Relaxed structures: F-43m InSb(100) on Fm-3m PbS(100)

4 cells of InSb(100) on 5 of PbS(100), with [01-1] along [01-3]; the film is strained by +1.8% and +1.8% in the plane and −2.1% along its normal. The learned potential PET-MAD placed the film on the substrate, for up to three pairs of terminations. DFT then relaxed up to 6 Å on each side of the interface, with the rest of the substrate held and the rest of the film rigid, and the same atoms of each slab alone.

The strained slab of F-43m InSb(100) alone (28 In and 28 Sb atoms), relaxed in r2SCAN+rVV10:
56
Lattice="4.2033 8.4066 0 -8.4066 4.2033 0 0 0 33.6" pbc="T T F"
In -3.159 5.271 6.978
In 3.146 7.372 6.981
Sb -0.732 4.057 7.062
Sb -5.586 6.484 7.061
Sb 0.719 8.586 7.064
Sb -2.833 10.362 7.064
In -2.109 2.12 8.772
In -6.312 4.221 8.772
In -0.008 6.322 8.772
In -4.211 8.423 8.772
Sb -0.011 1.063 10.404
Sb -4.208 3.177 10.404
Sb 2.097 5.278 10.404
Sb -2.112 7.368 10.404
In 1.041 3.172 12.004
In -3.163 5.274 12.004
In 3.142 7.375 12.004
In -1.061 9.477 12.004
Sb -1.061 4.223 13.602
Sb -5.264 6.325 13.602
Sb 1.041 8.426 13.602
Sb -3.163 10.528 13.602
In -2.112 2.121 15.201
In -6.315 4.223 15.201
In -0.01 6.325 15.201
In -4.214 8.426 15.201
Sb -0.01 1.071 16.799
Sb -4.214 3.172 16.799
Sb 2.091 5.274 16.799
Sb -2.112 7.375 16.799
In 1.041 3.172 18.398
In -3.163 5.274 18.398
In 3.142 7.375 18.398
In -1.061 9.477 18.398
Sb -1.061 4.223 19.996
Sb -5.264 6.325 19.996
Sb 1.041 8.426 19.996
Sb -3.163 10.528 19.996
In -2.112 2.121 21.595
In -6.315 4.223 21.595
In -0.01 6.325 21.595
In -4.214 8.426 21.595
Sb 0.003 1.066 23.175
Sb -4.224 3.179 23.177
Sb 2.081 5.281 23.177
Sb -2.099 7.371 23.175
In 1.036 3.176 24.802
In -3.162 5.277 24.801
In 3.143 7.378 24.801
In -1.065 9.48 24.802
In -6.308 4.236 26.407
In -0.003 6.337 26.407
Sb -1.213 3.927 26.467
Sb -5.106 6.647 26.462
Sb 1.199 8.749 26.462
Sb -3.314 10.232 26.467

The interface (28 In, 40 Pb, 40 S and 28 Sb atoms), relaxed in r2SCAN+rVV10:
136
Lattice="4.2033 8.4066 0 -8.4066 4.2033 0 0 0 60.48" pbc="T T F"
Pb -2.097 2.104 7.353
S -8.4 4.211 7.399
S -4.197 4.211 7.399
S 0.006 4.211 7.399
Pb -6.3 6.307 7.353
Pb -2.097 6.307 7.353
Pb 2.106 6.307 7.353
S -4.197 8.414 7.399
S 0.006 8.414 7.399
Pb -2.097 10.511 7.353
S -2.096 2.099 10.13
S -6.3 6.302 10.13
S -2.096 6.302 10.13
S 2.107 6.302 10.13
S -2.096 10.505 10.13
Pb -4.201 4.201 10.174
Pb 0.003 4.201 10.174
Pb -4.201 8.404 10.174
Pb 0.003 8.404 10.174
Pb -4.201 12.607 10.174
S 0 0 13.283
Pb -2.102 2.102 13.283
S -4.203 4.203 13.283
S 0 4.203 13.283
Pb -6.305 6.305 13.283
Pb -2.102 6.305 13.283
Pb 2.102 6.305 13.283
S -4.203 8.407 13.283
S 0 8.407 13.283
Pb -2.102 10.508 13.283
Pb 0 0 16.255
S -2.102 2.102 16.255
Pb -4.203 4.203 16.255
Pb 0 4.203 16.255
S -6.305 6.305 16.255
S -2.102 6.305 16.255
S 2.102 6.305 16.255
Pb -4.203 8.407 16.255
Pb 0 8.407 16.255
S -2.102 10.508 16.255
S 0 0 19.227
Pb -2.102 2.102 19.227
S -4.203 4.203 19.227
S 0 4.203 19.227
Pb -6.305 6.305 19.227
Pb -2.102 6.305 19.227
Pb 2.102 6.305 19.227
S -4.203 8.407 19.227
S 0 8.407 19.227
Pb -2.102 10.508 19.227
Pb 0 0 22.199
S -2.102 2.102 22.199
Pb -4.203 4.203 22.199
Pb 0 4.203 22.199
S -6.305 6.305 22.199
S -2.102 6.305 22.199
S 2.102 6.305 22.199
Pb -4.203 8.407 22.199
Pb 0 8.407 22.199
S -2.102 10.508 22.199
Pb -2.142 10.528 25.129
Pb -2.076 2.102 25.226
S -8.386 4.204 25.192
S -4.216 4.199 25.234
S -0.005 4.214 25.155
Pb -6.306 6.333 25.227
Pb -2.092 6.333 25.211
S -4.193 8.439 25.223
Pb 2.133 6.298 25.261
S -0.014 8.427 25.332
S -2.137 2.103 28.047
Pb -4.106 4.261 28.028
S -2.146 6.335 28.001
Pb 0.091 4.199 28.061
S -6.299 6.333 28.089
S 2.096 6.333 28.126
Pb 0.098 8.366 28.123
Pb -0.014 0.066 28.177
Pb -4.222 8.302 28.218
S -2.1 10.558 28.244
Sb -2.563 11.332 30.619
Sb -1.34 4.412 30.858
In -4.27 4.201 31.386
In -3.724 8.562 31.482
In 0.145 5.994 32.648
In -1.177 2.444 32.824
Sb -7.434 5.094 33.572
Sb -5.691 9.531 33.599
Sb -1.848 7.66 33.672
Sb -3.651 3.173 33.953
In 1.562 3.208 35.244
In -2.627 5.45 35.341
In 3.674 7.517 35.254
In -0.617 9.479 35.421
Sb -0.548 4.323 36.931
Sb -4.751 6.425 36.931
Sb 1.553 8.527 36.931
Sb -2.65 10.628 36.931
In -1.599 2.221 38.529
In -5.802 4.323 38.529
In 0.503 6.425 38.529
In -3.701 8.527 38.529
Sb 0.503 1.171 40.128
Sb -3.701 3.272 40.128
Sb 2.604 5.374 40.128
Sb -1.599 7.476 40.128
In 1.554 3.272 41.726
In -2.65 5.374 41.726
In 3.655 7.476 41.726
In -0.548 9.577 41.726
Sb -0.548 4.323 43.325
Sb -4.751 6.425 43.325
Sb 1.553 8.527 43.325
Sb -2.65 10.628 43.325
In -1.599 2.221 44.923
In -5.802 4.323 44.923
In 0.503 6.425 44.923
In -3.701 8.527 44.923
Sb 0.503 1.171 46.521
Sb -3.701 3.272 46.521
Sb 2.604 5.374 46.521
Sb -1.599 7.476 46.521
In 1.539 3.253 48.12
In -2.646 5.396 48.099
In 3.659 7.498 48.099
In -0.563 9.558 48.12
Sb -0.547 4.366 49.733
Sb -4.726 6.456 49.733
Sb 1.579 8.558 49.733
Sb -2.649 10.671 49.733
In -2.111 2.53 51.208
In -5.257 4.102 51.208
In 1.048 6.204 51.208
In -4.213 8.835 51.208
Sb -3.807 3.075 53.289
Sb 2.498 5.176 53.289

The strained slab of F-43m InSb(100) alone (28 In and 28 Sb atoms), relaxed in r2SCAN+rVV10:
56
Lattice="4.2033 8.4066 0 -8.4066 4.2033 0 0 0 36" pbc="T T F"
Sb -1.238 4.679 6.658
In -3.753 6.249 7.431
In -3.255 9.277 7.606
Sb -5.773 4.045 8.189
In -1.335 2.692 8.545
In 0.217 5.934 8.697
Sb -5.624 9.466 9.668
Sb -1.77 7.599 9.8
Sb -7.766 5.29 9.912
Sb -3.768 3.188 10.029
In 1.613 3.348 11.446
In 3.579 7.354 11.432
In -2.637 5.43 11.466
In -0.614 9.449 11.558
Sb -0.557 4.309 13.083
Sb -4.761 6.411 13.083
Sb 1.544 8.512 13.083
Sb -2.659 10.614 13.083
In -1.608 2.207 14.681
In -5.811 4.309 14.681
In 0.494 6.411 14.681
In -3.71 8.512 14.681
Sb 0.494 1.157 16.28
Sb -3.71 3.258 16.28
Sb 2.595 5.36 16.28
Sb -1.608 7.462 16.28
In 1.544 3.258 17.878
In -2.659 5.36 17.878
In 3.646 7.462 17.878
In -0.557 9.563 17.878
Sb -0.557 4.309 19.477
Sb -4.761 6.411 19.477
Sb 1.544 8.512 19.477
Sb -2.659 10.614 19.477
In -1.608 2.207 21.075
In -5.811 4.309 21.075
In 0.494 6.411 21.075
In -3.71 8.512 21.075
Sb 0.494 1.157 22.674
Sb -3.71 3.258 22.674
Sb 2.595 5.36 22.674
Sb -1.608 7.462 22.674
In 1.53 3.239 24.272
In -2.655 5.382 24.251
In 3.65 7.484 24.251
In -0.572 9.544 24.272
Sb -0.556 4.352 25.886
Sb -4.735 6.442 25.886
Sb 1.57 8.544 25.886
Sb -2.658 10.657 25.886
In -2.12 2.516 27.361
In -5.266 4.088 27.36
In 1.038 6.19 27.36
In -4.222 8.821 27.361
Sb -3.816 3.061 29.441
Sb 2.489 5.162 29.441
